Relaxed structures: amorphous SiO2/HfO2 with an oxide layer of 50% Li and 50% Zr

Each slab has the added oxide between SiO2 below and HfO2 above. Learned potentials melted, quenched and relaxed it. DFT then relaxed only its middle, for up to 12 steps.

A slab (Hf24Li4O106Si24Zr4), relaxed in r2SCAN:
162
Lattice="10.5 0 0 0 10.5 0 0 0 28" pbc="T T F"
O 4.412 6.795 5.108
O 7.144 5.593 5.209
O 6.762 8.245 5.248
O 9.366 8.758 5.256
O 7.743 0.365 5.442
O 1.712 7.989 5.438
O 1.966 5.513 5.644
Si 6.051 6.814 5.623
O 9.973 4.476 5.691
Si 2.872 6.86 5.829
Si 7.913 9.271 5.837
O 7.751 3.126 5.987
Si 8.308 4.665 6.013
O 5.55 1.588 6.118
Si 0.274 8.526 6.076
Si 7.18 1.645 6.317
Si 0.908 4.649 6.55
O 0.64 10.018 6.567
O 3.124 0.401 6.669
O 1.903 3.441 7.073
Si 4.538 0.977 7.236
O 5.881 6.712 7.235
O 10.245 7.582 7.276
O 8.402 5.485 7.41
O 3.268 7.054 7.407
Si 1.796 0.036 7.539
O 7.734 9.245 7.486
O 4.245 4.676 7.611
O 7.498 1.3 7.895
O 0.429 5.288 7.983
Si 4.544 6.226 7.993
Si 3.195 3.532 8.085
Si 9.655 6.299 8.061
O 5.365 10.351 8.086
O 4.045 2.17 8.194
O 1.057 1.199 8.433
Si 6.973 10.341 8.444
O 2.264 9.379 8.584
Li 6.936 6.593 9.102
O 4.968 6.288 9.544
O 9.211 6.852 9.456
O 2.423 3.38 9.56
Si 1.418 2.038 9.77
O 7.386 9.999 9.906
Si 2.071 9.751 10.275
O 0.059 2.546 10.437
O 2.19 0.863 10.578
O 7.439 5.897 10.843
O 0.601 9.299 10.9
Si 9.002 6.217 10.958
O 10.021 4.998 11.15
O 3.332 9.175 11.094
O 5.657 3.566 11.206
Li 3.045 3.606 11.512
Si 7.078 10.182 11.48
Zr 5.535 5.504 11.556
O 5.944 9.061 11.741
O 6.398 1.089 11.799
Si 10.4 3.519 11.768
O 9.373 7.483 11.871
Si 9.962 8.986 12.067
O 8.63 10.02 12.055
Si 5.517 2.389 12.347
Si 4.419 8.859 12.269
O 4.274 7.243 12.395
O 1.351 3.471 12.476
O 3.918 2.173 12.551
O 9.127 2.991 12.611
O 3.786 4.924 12.569
Li 9.172 1.112 13.254
O 6.516 5.496 13.342
Si 3.395 6.22 13.452
O 1.836 6.534 13.522
O 0.021 8.895 13.555
O 6.315 2.797 13.696
O 4.131 9.597 13.661
O 9.32 5.559 13.901
Hf 7.999 4.061 14.004
Zr 2.407 2.45 14.056
O 0.671 1.465 14.196
Zr 0.09 6.981 14.346
O 6.594 8.246 14.281
O 4.169 6.455 14.825
O 8.629 0.109 14.97
O 3.855 1.301 15.027
Hf 6.134 6.5 15.112
O 2.922 4.012 15.244
Si 3.997 10.206 15.184
Li 5.301 2.503 15.258
O 8.764 2.817 15.426
Hf 7.34 9.346 15.728
O 7.203 4.823 15.809
Hf 10.102 1.204 15.867
O 2.711 9.609 15.921
O 5.362 9.913 16.151
O 0.111 6.967 16.272
O 7.544 7.42 16.435
O 0.824 4.182 16.75
Si 2.425 4.485 16.726
O 1.443 1.56 16.778
O 6.082 2.57 16.924
O 10.455 9.976 17.059
Hf 7.873 3.453 17.179
O 5.356 6.332 17.19
O 2.561 6.009 17.382
O 9.411 2.167 17.749
Hf 2.08 10.149 17.738
O 7.608 9.818 17.752
O 3.214 3.566 17.86
O 8.862 5.095 17.985
Hf 0.123 6.278 18.136
O 3.859 0.772 18.172
Hf 7.28 6.408 18.166
Hf 0.719 2.763 18.344
O 3.649 8.691 18.322
Hf 5.448 9.898 18.391
Hf 4.889 2.608 18.479
Zr 4.052 6.797 18.534
O 8.932 7.55 18.655
Hf 9.457 9.423 18.653
O 6.359 4.443 18.874
O 0.896 8.224 18.867
O 6.093 7.952 19.034
O 1.097 0.897 19.095
O 6.213 1.103 19.093
O 0.967 4.647 19.11
O 4.959 2.802 20.635
O 10.213 2.801 20.611
O 4.958 6.301 20.634
O 10.212 6.299 20.611
O 4.958 9.801 20.635
O 10.211 9.8 20.611
O 2.241 2.794 20.82
O 7.486 2.803 20.818
O 2.24 6.296 20.817
O 7.485 6.301 20.819
O 2.241 9.796 20.82
O 7.483 9.802 20.821
Hf 1.126 1.045 21.099
Hf 6.371 1.052 21.116
Hf 1.126 4.545 21.096
Hf 6.371 4.551 21.117
Hf 1.126 8.046 21.096
Hf 6.371 8.05 21.116
Hf 3.706 2.795 22.218
Hf 8.963 2.8 22.198
Hf 3.705 6.295 22.216
Hf 8.963 6.299 22.198
Hf 3.706 9.795 22.218
Hf 8.962 9.8 22.198
O 2.558 1.045 22.639
O 5.001 1.049 22.59
O 10.254 1.05 22.566
O 7.815 1.053 22.633
O 2.558 4.545 22.634
O 5.002 4.549 22.592
O 10.257 4.547 22.567
O 7.817 4.552 22.634
O 2.558 8.045 22.634
O 5.002 8.047 22.591
O 7.816 8.05 22.633
O 10.255 8.05 22.565

A slab (Hf24Li4O106Si24Zr4), relaxed in r2SCAN:
162
Lattice="10.5 0 0 0 10.5 0 0 0 28" pbc="T T F"
O 4.008 6.889 5.39
O 0.987 2.714 5.527
O 1.86 5.415 5.516
O 1.375 8.033 5.573
O 0.278 0.039 5.72
O 5.607 4.732 5.76
O 6.736 7.254 5.774
O 9.162 8.438 5.928
Si 2.464 6.873 5.986
O 5.872 1.86 6.111
Si 0.933 4.253 6.149
Si 5.41 6.345 6.084
Si 0.179 8.973 6.226
O 9.908 4.815 6.255
Si 1.073 1.298 6.379
O 6.916 9.828 6.373
O 2.594 0.757 6.6
Si 6.163 3.413 6.577
O 7.766 3.491 6.596
Si 7.649 8.38 6.565
Si 6.219 0.589 7.108
Si 8.824 4.387 7.395
O 2.664 7.051 7.606
O 1.383 4.031 7.678
O 5.21 6.527 7.682
O 4.829 0.07 7.804
O 0.377 8.959 7.825
O 0.527 1.597 7.909
Si 3.307 0.58 8.055
O 5.564 3.476 8.078
O 8.032 5.595 8.075
O 7.292 1.156 8.22
O 7.77 8.082 8.175
Si 3.836 6.4 8.533
O 9.531 3.603 8.635
O 3.392 2.081 8.678
Si 0.557 3.048 8.657
O 3.46 4.846 8.656
Si 4.21 3.451 8.941
O 2.446 10.055 9.018
Si 8.091 6.846 9.114
Si 1.105 9.187 9.236
Si 7.348 1.548 9.853
O 9.462 7.004 9.945
O 7.2 3.199 10.029
O 4.205 6.87 10.042
O 1.467 7.774 10.035
O 0.921 2.983 10.203
O 6.906 6.938 10.168
O 0.11 9.908 10.223
O 8.834 1.212 10.402
O 4.672 3.404 10.479
O 6.272 0.907 10.908
Si 0.269 6.99 10.895
Si 5.582 6.697 10.991
Si 6.123 3.705 11.136
O 0.666 5.44 11.073
Si 9.657 0.138 11.287
Si 0.514 3.882 11.498
Li 3.091 7.69 11.513
O 5.876 5.234 11.624
O 8.591 9.527 11.855
O 5.192 7.777 12.081
O 9.541 3.634 12.163
O 0.281 7.721 12.334
O 0.061 0.766 12.449
O 6.831 3.02 12.489
O 1.724 3.566 12.476
O 4.214 2.35 12.693
Zr 5.679 1.032 12.96
Si 8.339 3.199 13.205
Si 8.192 8.971 13.319
Si 2.905 2.95 13.363
O 8.079 7.38 13.514
O 2.859 7.598 13.611
O 4.156 10.327 13.634
O 6.728 9.647 13.746
O 8.638 1.796 13.929
Zr 4.757 8.331 13.988
Hf 1.032 8.067 14.159
O 2.188 1.767 14.263
O 8.094 4.355 14.289
O 9.199 9.594 14.45
Zr 0.092 1.055 14.472
O 3.21 4.042 14.497
O 1.417 9.912 14.679
O 6.174 1.521 14.856
Hf 8.48 6.122 15.031
Li 4.271 5.41 15.114
O 10.392 6.727 15.097
O 5.521 6.889 15.127
Hf 3.235 0.193 15.491
O 0.215 2.947 15.499
Hf 7.577 0.269 15.672
O 4.252 9.038 15.895
Zr 2.175 3.129 16.102
O 9.489 0.826 16.275
O 3.996 1.88 16.28
O 1.978 5.135 16.621
O 1.67 1.022 16.69
O 9.458 5.015 16.709
O 7.654 6.845 16.655
O 4.619 4.636 16.762
O 1.274 8.208 16.782
O 6.778 9.413 16.813
Hf 5.649 2.91 16.996
Hf 9.161 2.903 16.97
Hf 5.745 7.71 16.988
Li 0.267 10.045 17.034
O 7.348 1.628 17.22
Hf 0.479 6.342 17.162
O 7.371 4.025 17.451
O 3.941 7.185 17.892
O 2.404 3.173 18.195
Hf 3.308 5.122 18.216
O 3.506 10.163 18.333
Hf 7.966 5.683 18.369
Hf 2.353 8.435 18.52
Hf 2.192 1.138 18.648
O 10.042 2.922 18.637
O 6.262 6.631 18.727
O 9.739 6.649 18.714
O 5.049 3 18.801
O 1.79 6.468 18.801
O 0.88 10.091 18.827
Li 7.481 1.249 19.025
O 8.83 1.37 20.347
O 8.833 4.872 20.344
O 8.829 8.38 20.344
O 3.579 1.367 20.358
O 3.579 4.866 20.358
O 3.575 8.374 20.359
O 0.861 1.371 20.55
O 0.862 4.868 20.546
O 6.107 4.871 20.544
O 6.105 8.371 20.545
O 6.107 1.368 20.552
O 0.858 8.372 20.551
Hf 4.994 3.119 20.838
Hf 10.246 3.119 20.829
Hf 4.993 6.62 20.839
Hf 10.248 6.62 20.828
Hf 4.991 10.12 20.841
Hf 10.245 10.123 20.832
Hf 2.331 1.367 21.944
Hf 7.585 1.369 21.935
Hf 2.33 4.865 21.942
Hf 7.583 4.871 21.929
Hf 2.329 8.369 21.945
Hf 7.582 8.371 21.93
O 3.627 3.115 22.314
O 8.878 3.121 22.3
O 3.628 6.618 22.315
O 8.88 6.623 22.297
O 3.627 10.119 22.32
O 8.878 10.123 22.307
O 1.183 3.12 22.366
O 6.438 3.123 22.36
O 1.185 6.617 22.36
O 6.439 6.622 22.358
O 1.183 10.121 22.365
O 6.437 10.118 22.363

A slab (Hf24Li4O106Si24Zr4), relaxed in r2SCAN:
162
Lattice="10.5 0 0 0 10.5 0 0 0 28" pbc="T T F"
O 7.545 0.778 5.007
O 10.329 0.141 5.123
O 1.851 8.677 5.235
O 4.796 1.503 5.351
O 2.276 0.732 5.501
O 6.737 3.185 5.519
O 2.401 5.958 5.453
Si 8.825 0.057 5.735
O 4.416 7.71 5.736
O 8.548 8.969 5.73
Si 6.364 1.635 5.764
Si 1.202 10.078 5.828
O 6.147 5.694 5.931
Si 2.773 7.508 5.888
O 2.776 3.269 6.011
Si 3.366 1.736 6.118
Si 2.027 4.667 6.421
O 0.393 4.509 6.467
Si 6.69 4.343 6.631
O 9.346 6.672 6.672
Si 5.548 6.995 6.692
Si 8.456 7.984 6.996
O 8.212 4.478 7.174
O 6.854 7.806 7.204
O 8.913 0.657 7.268
O 6.475 1.238 7.346
Si 9.656 5.201 7.282
O 0.888 9.844 7.419
O 2.497 7.604 7.488
O 3.584 1.217 7.633
O 5.593 3.934 7.774
O 2.55 5.073 7.909
O 4.798 6.534 8.053
Si 7.773 1.135 8.33
O 9.142 8.653 8.301
Si 3.217 6.475 8.399
Si 0.05 9.358 8.721
O 10.115 5.268 8.83
Si 4.204 1.307 9.194
O 8.673 2.156 9.253
Si 5.978 3.748 9.339
O 5.72 2.146 9.519
O 7.664 0.06 9.616
O 10.302 0.117 9.741
O 7.438 4.353 9.653
O 0.83 8.359 9.724
O 4.416 10.382 9.77
Si 8.885 5.055 9.995
O 3.058 6.618 9.985
O 3.254 2.382 10.061
Si 8.996 0.872 10.26
O 4.904 4.484 10.289
Li 5.986 9.856 10.326
O 8.371 6.523 10.475
Si 3.849 3.501 11.066
O 9.454 4.246 11.28
Si 0.73 8.186 11.332
Si 2.585 6.129 11.453
O 1.024 6.597 11.619
O 2.737 4.528 11.653
O 8.972 1.249 11.799
O 9.764 8.601 11.903
Zr 8.075 7.683 12
O 6.643 9.12 12.118
O 4.726 2.816 12.244
O 1.807 9.019 12.202
O 3.415 6.971 12.58
Zr 9.128 2.981 12.71
O 4.205 9.47 13.08
Si 2.955 8.434 13.207
Si 5.75 9.762 13.342
Si 5.72 2.446 13.447
O 7.172 3.227 13.44
O 6.021 0.854 13.46
O 0.353 2.911 13.582
O 7.993 6.84 13.779
Li 7.48 4.773 14.731
O 2.533 8.324 14.741
O 4.843 2.841 14.771
O 6.183 9.055 14.758
Zr 7.79 8.012 15.423
Hf 0.337 2.914 15.526
O 9.444 4.398 15.543
O 2.906 4.702 15.543
O 5.714 5.207 15.499
O 9.426 9.002 15.55
O 9.658 1.388 15.639
Si 4.439 4.181 15.571
Li 0.851 8.342 15.589
Li 4.072 8.068 15.771
O 1.475 1.755 16.934
Hf 9.339 0.042 17.035
O 7.753 6.619 16.954
O 0.757 6.682 17.084
O 4.532 3.897 17.22
O 7.504 9.229 17.23
O 7.584 1.214 17.282
O 4.298 1.281 17.347
O 0.758 4.116 17.307
O 4.207 6.538 17.294
O 4.218 9.275 17.295
O 0.827 9.563 17.315
Zr 9.488 5.248 17.447
O 7.686 4.105 17.502
Hf 2.406 5.482 17.468
Hf 6.037 5.374 17.617
Hf 5.935 0.146 17.742
Hf 2.577 0.191 17.687
O 9.702 1.566 18.582
Hf 0.692 8.056 18.743
Hf 7.866 2.605 18.8
Hf 0.872 2.702 18.81
Hf 4.203 7.932 18.832
Hf 7.804 7.986 18.848
Hf 4.304 2.704 18.869
O 9.469 6.821 18.902
O 2.407 6.889 19.01
O 6.066 6.884 18.986
O 2.581 4.142 19.128
O 2.529 1.526 19.231
O 6.032 1.593 19.183
O 9.568 4.047 19.237
O 9.422 9.36 19.161
O 5.874 4.161 19.307
O 2.513 9.367 19.282
O 5.972 9.382 19.308
O 0.749 2.971 20.933
O 4.251 2.971 20.93
O 7.753 2.973 20.928
O 0.743 8.223 20.925
O 4.252 8.221 20.925
O 7.762 8.223 20.925
O 0.75 0.25 21.119
O 4.251 0.246 21.121
O 7.753 0.249 21.116
O 0.748 5.497 21.121
O 4.249 5.496 21.122
O 7.75 5.499 21.117
Hf 2.497 4.382 21.415
Hf 6 4.383 21.412
Hf 9.498 4.38 21.413
Hf 2.498 9.636 21.408
Hf 6.003 9.634 21.407
Hf 9.501 9.631 21.41
Hf 0.75 1.716 22.515
Hf 4.251 1.718 22.512
Hf 7.753 1.716 22.51
Hf 0.747 6.97 22.509
Hf 4.25 6.969 22.509
Hf 7.752 6.969 22.508
O 2.5 0.57 22.936
O 6.002 0.569 22.935
O 9.5 0.566 22.937
O 2.5 3.011 22.888
O 6.002 3.011 22.883
O 9.496 3.008 22.886
O 2.498 5.822 22.937
O 6 5.821 22.935
O 9.497 5.817 22.937
O 2.496 8.262 22.876
O 6.003 8.261 22.877
O 9.501 8.26 22.888

A slab (Hf24Li4O106Si24Zr4), relaxed in r2SCAN:
162
Lattice="10.5 0 0 0 10.5 0 0 0 28" pbc="T T F"
O 3.939 5.173 5.149
O 6.318 6.711 5.127
O 8.316 8.392 5.305
O 9.181 1.003 5.447
O 1.421 1.264 5.38
O 1.202 4.577 5.445
O 3.978 0.631 5.581
O 8.992 4.563 5.643
O 5.67 9.144 5.613
O 0.269 9.429 5.581
O 10.44 6.802 5.653
O 6.534 1.057 5.806
Si 5.37 5.598 5.818
Si 6.825 8.054 5.888
Si 0.126 0.5 5.964
O 6.305 4.277 5.975
Si 2.709 4.539 6.037
Si 9.786 8.22 6.011
Si 10.389 5.257 6.126
Si 2.78 1.459 6.25
Si 5.329 0.082 6.256
O 3.137 3.019 6.335
Si 7.97 1.132 6.528
Si 7.769 4.099 6.633
O 8.038 2.604 7.163
O 4.993 6.322 7.219
O 2.613 5.385 7.421
O 7.034 8.044 7.517
O 0.086 0.824 7.576
O 9.595 8.329 7.627
O 8.042 10.459 7.64
O 2.591 0.856 7.751
O 10.423 5.112 7.76
O 5.168 0.045 7.879
O 7.86 4.992 7.983
Si 8.206 8.943 8.205
Si 3.793 6.082 8.262
Si 1.27 0.757 8.677
O 3.257 7.56 8.772
Si 9.235 4.966 8.852
O 1.399 9.607 9.175
Li 4.531 0.639 9.282
O 4.149 5.141 9.506
O 9.447 3.772 9.825
O 9.046 6.406 9.782
Si 2.592 8.634 9.77
O 8.408 9.11 9.793
Li 10.397 8.055 9.883
O 1.155 1.538 10.08
O 6.537 5.677 10.364
O 3.715 9.706 10.377
Si 5.048 5.295 10.83
Si 7.927 6.192 10.964
O 1.952 7.836 11.042
Si 8.175 9.043 11.382
Li 9.333 3.439 11.516
O 5.133 3.805 11.491
Si 1.357 1.64 11.701
O 7.47 7.62 11.688
O 4.384 6.374 11.83
O 2.282 2.953 11.94
Si 3.705 10.146 11.95
O 7.405 10.352 11.928
O 9.673 8.868 11.994
O 8.562 5.205 12.064
O 2.272 0.367 12.246
O 4.93 0.671 12.172
O 0.021 1.819 12.598
Zr 2.8 7.102 12.797
Si 6.387 0.648 12.914
O 4.017 8.884 12.898
Si 5.611 3.539 13.011
O 6.641 2.246 13.095
Si 2.64 3.661 13.343
O 2.365 5.231 13.261
O 6.326 4.811 13.628
Si 9.929 8.565 13.605
O 4.181 3.203 13.801
O 1.06 8.43 13.751
Zr 8.224 5.403 14.06
O 9.264 7.183 14.127
O 9.331 9.882 14.357
O 6.409 10.421 14.367
O 1.731 3.118 14.581
Zr 10.262 1.904 14.733
O 9.13 3.757 14.697
O 3.315 7.533 14.888
Zr 5.065 8.712 14.976
Li 4.105 1.612 15.085
Hf 2.041 9.463 15.238
O 3.835 10.283 15.179
O 1.041 0.583 15.367
O 6.993 8.182 15.602
O 7.481 5.464 15.946
Hf 8.006 10.039 15.972
O 8.597 1.523 16.073
Hf 2.259 3.788 16.529
O 0.243 2.817 16.622
O 3.68 2.347 16.69
O 1.529 5.631 16.716
Hf 8.517 3.719 16.84
O 4.544 8.373 16.898
O 9.362 8.736 16.889
O 4.012 5.194 17.004
O 1.686 8.693 16.994
O 9.529 5.432 17.149
Hf 8.193 7.016 17.061
Hf 2.998 6.986 17.322
O 6.934 9.895 17.656
O 6.863 3.852 17.876
O 6.708 6.928 18.333
O 1.908 0.839 18.385
Hf 3.66 1.701 18.523
Hf 0.243 1.825 18.507
O 1.699 3.588 18.488
Hf 5.449 5.096 18.458
Hf 0.458 5.336 18.549
Hf 0.225 8.713 18.475
Hf 5.611 8.779 18.549
O 1.568 7.03 18.829
O 9.829 0.041 18.933
O 9.532 3.51 18.903
O 9.51 7.127 18.949
O 4.255 6.991 18.997
O 4.431 10.429 18.991
O 4.335 3.533 19.109
O 0.291 5.278 20.649
O 0.29 1.768 20.651
O 5.541 1.769 20.654
O 5.541 5.274 20.653
O 0.292 8.775 20.65
O 5.541 8.775 20.653
O 3.013 1.778 20.847
O 8.263 1.779 20.847
O 3.014 5.278 20.848
O 8.262 5.278 20.845
O 3.013 8.777 20.846
O 8.265 8.776 20.846
Hf 4.129 0.028 21.136
Hf 9.379 0.028 21.134
Hf 4.128 3.528 21.14
Hf 9.376 3.529 21.136
Hf 4.128 7.029 21.137
Hf 9.379 7.028 21.134
Hf 1.543 1.775 22.236
Hf 6.793 1.775 22.238
Hf 1.542 5.277 22.235
Hf 6.793 5.277 22.238
Hf 1.543 8.776 22.235
Hf 6.795 8.776 22.237
O 0.249 0.027 22.607
O 5.501 0.028 22.609
O 0.25 3.529 22.605
O 5.5 3.527 22.611
O 0.249 7.029 22.607
O 5.5 7.031 22.609
O 2.69 0.027 22.66
O 7.941 0.026 22.66
O 2.69 3.527 22.663
O 7.941 3.529 22.663
O 2.69 7.027 22.661
O 7.942 7.025 22.662

A slab (Hf24Li4O106Si24Zr4), relaxed in r2SCAN:
162
Lattice="10.5 0 0 0 10.5 0 0 0 28" pbc="T T F"
O 1.486 5.811 5.003
O 1.448 0.438 5.296
O 2.027 2.975 5.258
O 0.643 8.482 5.359
O 9.312 0.175 5.677
O 3.98 1.221 5.674
Si 1.259 4.335 5.716
O 6.756 0.891 5.839
O 10.128 4.132 5.755
Si 1.515 7.2 5.912
O 5.111 9.277 5.92
Si 0.287 9.986 5.918
Si 2.407 1.551 5.992
O 3.102 7.544 6.125
Si 5.26 0.381 6.245
Si 8.188 0.898 6.651
Si 4.492 8.036 6.803
O 7.865 5.227 6.932
O 8.543 2.497 6.978
Si 9.067 4.085 7.011
O 5.612 6.841 6.999
O 1.867 4.511 7.219
O 0.76 6.857 7.318
O 0.387 9.993 7.542
O 2.063 1.444 7.623
O 5.217 0.581 7.845
Si 6.961 6.324 7.798
O 8.077 10.421 7.997
Si 0.943 5.465 8.139
O 7.754 7.709 8.23
O 10.018 4.666 8.262
O 4.125 8.691 8.26
Si 0.948 0.635 8.543
Si 7.781 9.152 8.922
Si 4.861 9.972 8.953
O 10.391 1.809 9.13
O 6.565 5.479 9.113
O 6.33 9.482 9.536
O 8.065 3.198 9.589
O 1.651 5.682 9.55
O 1.42 10.416 9.89
O 8.891 9.141 10.08
Si 9.518 2.667 10.236
Si 7.072 4.377 10.186
O 4.017 10.173 10.273
O 2.187 7.995 10.623
O 5.763 3.727 10.816
Si 2.329 6.393 10.839
O 10.228 4.013 10.876
O 9.872 6.788 10.938
Li 7.323 1.007 10.986
O 3.86 5.984 11.121
Si 1.665 9.419 11.14
O 7.911 5.158 11.316
Si 9.418 8.291 11.36
O 5.22 1.318 11.486
O 9.036 1.751 11.483
Si 9.515 5.318 11.564
Li 5.174 7.165 11.572
O 0.215 9.126 11.893
Si 4.406 10.379 11.929
O 5.486 9.043 12.059
Si 5.446 2.843 12.153
O 2.711 10.076 12.244
O 1.723 5.89 12.274
O 8.122 8.134 12.365
O 7.436 0.117 12.673
O 4.123 3.49 12.948
Si 6.918 9.117 12.883
O 6.761 2.816 13.103
O 9.755 5.38 13.144
Zr 3.436 5.341 13.2
O 5.046 6.559 13.377
O 4.563 0.3 13.646
Zr 8.522 1.64 13.551
Li 2.687 0.399 13.952
O 10.379 1.294 14.4
O 8.765 3.423 14.537
O 0.895 3.757 14.472
Si 9.943 4.532 14.473
O 6.576 8.789 14.46
Li 6.868 3.705 14.622
O 7.384 1.109 15.216
Si 0.91 2.262 15.174
O 2.382 1.595 15.336
O 3.46 5.713 15.297
Zr 5.399 6.974 15.261
Zr 5.553 10.482 15.29
O 6.753 5.474 15.44
O 4.213 8.8 15.545
O 9.788 5.471 15.727
O 0.693 2.534 16.792
O 6.195 2.964 16.801
Hf 8.117 5.529 16.873
O 4.254 0.33 17.043
O 6.847 7.433 17.02
Hf 7.82 1.802 17.177
O 4.399 6.992 17.246
O 6.689 10.254 17.157
O 9.23 0.079 17.263
O 3.626 3.559 17.34
Hf 2.998 5.482 17.307
O 9.289 7.217 17.346
Hf 3.21 8.854 17.271
Hf 2.69 1.739 17.444
O 8.778 3.58 17.355
O 1.863 7.386 17.633
O 1.759 10.236 17.622
Hf 8.156 8.88 17.728
O 1.261 5.046 18.242
Hf 5.408 3.475 18.518
O 6.661 5.213 18.488
Hf 10.449 3.495 18.586
Hf 0.133 0.274 18.712
Hf 0.19 6.854 18.688
Hf 5.521 0.119 18.778
Hf 5.721 6.974 18.762
O 6.691 1.769 18.92
O 1.386 1.94 19.006
O 4.133 1.739 19.135
O 4.163 5.358 19.121
O 4.188 8.881 19.059
O 9.334 1.808 19.162
O 9.452 5.312 19.184
O 6.844 8.774 19.232
O 9.759 8.843 19.169
O 0.089 0.064 20.811
O 5.342 0.055 20.823
O 0.09 3.562 20.815
O 5.346 3.557 20.821
O 5.346 7.05 20.826
O 0.093 7.059 20.816
O 2.815 0.05 21.007
O 8.061 0.065 21.015
O 2.815 3.55 21.009
O 8.063 3.567 21.02
O 2.819 7.049 21.014
O 8.064 7.062 21.018
Hf 3.931 1.802 21.3
Hf 9.177 1.814 21.3
Hf 3.933 5.298 21.304
Hf 9.179 5.313 21.304
Hf 3.932 8.801 21.305
Hf 9.176 8.814 21.298
Hf 1.341 0.052 22.395
Hf 6.593 0.06 22.409
Hf 1.343 3.55 22.398
Hf 6.592 3.56 22.411
Hf 1.344 7.05 22.4
Hf 6.594 7.057 22.413
O 0.049 1.81 22.771
O 2.491 1.799 22.822
O 5.299 1.809 22.778
O 7.742 1.811 22.831
O 0.047 5.308 22.777
O 2.488 5.297 22.823
O 5.296 5.301 22.786
O 7.741 5.314 22.837
O 0.046 8.814 22.769
O 2.486 8.8 22.823
O 5.295 8.807 22.784
O 7.738 8.811 22.828

A slab (Hf24Li4O106Si24Zr4), relaxed in r2SCAN:
162
Lattice="10.5 0 0 0 10.5 0 0 0 29" pbc="T T F"
O 1.109 0.936 5.537
O 3.78 10.468 5.459
O 9.047 0.356 5.748
O 6.567 9.819 5.717
O 8.426 7.992 5.876
Si 2.573 0.771 6.218
Si 8.095 9.594 6.25
Si 10.237 1.318 6.372
O 10.096 2.97 6.383
O 6.473 6.124 6.374
Si 5.128 10.182 6.383
O 3.135 2.263 6.557
O 8.878 5.301 6.621
Si 7.968 6.648 6.731
O 5.051 3.951 6.902
O 5.435 1.147 7.064
Si 9.962 4.317 7.345
O 4.681 8.892 7.268
Si 4.541 2.48 7.353
Si 5.628 5.337 7.525
O 0.673 5.413 7.624
O 2.347 10.496 7.654
O 10.433 0.871 7.927
O 8.275 9.634 7.862
O 2.32 7.533 8.043
O 4.578 6.407 8.133
O 7.896 7.128 8.3
Si 3.906 7.888 8.281
Si 0.96 6.769 8.518
O 10.276 7.886 8.506
O 6.603 4.826 8.723
Si 1.273 0.52 8.758
O 9.624 3.639 8.791
Si 8.754 8.41 8.814
O 4.354 2.448 8.959
O 1.792 1.965 9.306
O 3.877 8.095 9.89
O 1.181 10.019 10.016
Si 3.215 2.115 10.065
O 1.338 6.825 10.103
O 8.479 8.751 10.31
Si 9.764 3.939 10.392
Si 6.881 4.877 10.373
O 8.502 4.917 10.634
Si 2.712 7.358 10.803
O 0.718 4.509 10.902
O 3.315 0.713 10.957
O 6.185 3.549 11.046
O 3.07 3.335 11.115
O 9.579 2.591 11.229
O 7.968 0.627 11.428
O 6.386 6.098 11.361
Si 2.135 10.124 11.353
O 3.094 5.947 11.512
Si 2.166 4.601 11.646
Si 8.049 9.523 11.645
O 2.467 8.604 11.823
O 6.623 9.016 12.126
Si 8.639 1.821 12.287
O 1.284 0.206 12.593
O 9.368 9.262 12.596
Si 6.046 3.184 12.667
Li 3.148 2.475 12.962
O 7.562 2.719 13.043
Si 6.478 6.05 13.023
O 4.925 2.182 13.147
O 2.159 4.297 13.228
Si 10.383 10.294 13.333
O 9.598 1.208 13.44
O 5.804 4.603 13.454
O 7.97 6.189 13.608
O 5.427 7.008 13.836
Zr 5.612 9.032 13.862
O 4.018 9.977 14.271
Li 4.684 1.183 14.702
O 0.604 5.946 14.742
Si 1.593 4.671 14.768
O 0.124 9.724 14.803
O 7.036 9.974 14.801
Li 4.523 5.381 14.884
O 0.605 3.398 14.979
Li 2.253 9.951 15.102
Zr 9.136 5.991 15.285
O 2.893 4.713 15.725
Zr 8.728 9.715 15.789
O 2.103 1.014 16.1
O 8.452 4.445 16.104
O 8.489 7.735 16.076
O 9.092 1.095 16.285
Hf 0.422 2.062 16.325
O 1.655 2.932 17.701
O 7.245 9.742 17.716
O 4.231 2.659 17.825
O 9.621 6.146 17.847
O 4.341 6.224 17.836
O 1.859 9.498 17.848
O 9.659 9.523 17.806
O 4.345 9.664 17.829
O 7.105 2.653 17.908
O 7.096 6.15 17.907
O 1.839 6.261 17.861
Zr 3.026 0.846 18.01
O 9.694 2.706 17.982
Hf 3.026 4.524 18.024
Hf 8.232 4.423 18.155
Hf 8.269 7.831 18.23
Hf 8.261 1.024 18.288
Hf 3.008 7.895 18.327
O 1.521 0.967 19.393
Hf 5.6 2.679 19.363
Hf 5.67 6.146 19.386
Hf 0.444 6.174 19.393
Hf 0.446 9.632 19.366
Hf 5.68 9.707 19.365
Hf 0.511 2.799 19.495
O 6.764 4.402 19.647
O 1.641 4.48 19.632
O 6.766 7.972 19.594
O 6.758 0.909 19.666
O 4.245 0.904 19.818
O 4.256 4.439 19.766
O 9.552 4.437 19.846
O 1.568 7.911 19.767
O 9.534 7.896 19.842
O 9.534 0.87 19.854
O 4.277 7.935 19.878
O 0.167 2.671 21.519
O 5.42 2.671 21.524
O 0.17 6.167 21.517
O 5.42 6.172 21.525
O 0.169 9.668 21.519
O 5.423 9.668 21.523
O 2.895 2.673 21.721
O 8.14 2.672 21.712
O 2.893 6.174 21.719
O 8.143 6.174 21.712
O 2.892 9.675 21.721
O 8.144 9.672 21.713
Hf 4.008 0.923 22.012
Hf 9.258 0.923 22
Hf 4.009 4.425 22.009
Hf 9.257 4.422 21.998
Hf 4.007 7.925 22.011
Hf 9.259 7.923 22
Hf 1.421 2.672 23.105
Hf 6.674 2.67 23.107
Hf 1.421 6.17 23.105
Hf 6.676 6.173 23.106
Hf 1.419 9.671 23.106
Hf 6.676 9.669 23.107
O 0.128 0.922 23.474
O 2.568 0.923 23.536
O 5.382 0.921 23.481
O 7.824 0.921 23.528
O 0.128 4.423 23.473
O 2.569 4.423 23.533
O 5.381 4.425 23.482
O 7.822 4.423 23.525
O 0.127 7.922 23.474
O 2.567 7.923 23.534
O 5.381 7.927 23.481
O 7.824 7.921 23.529
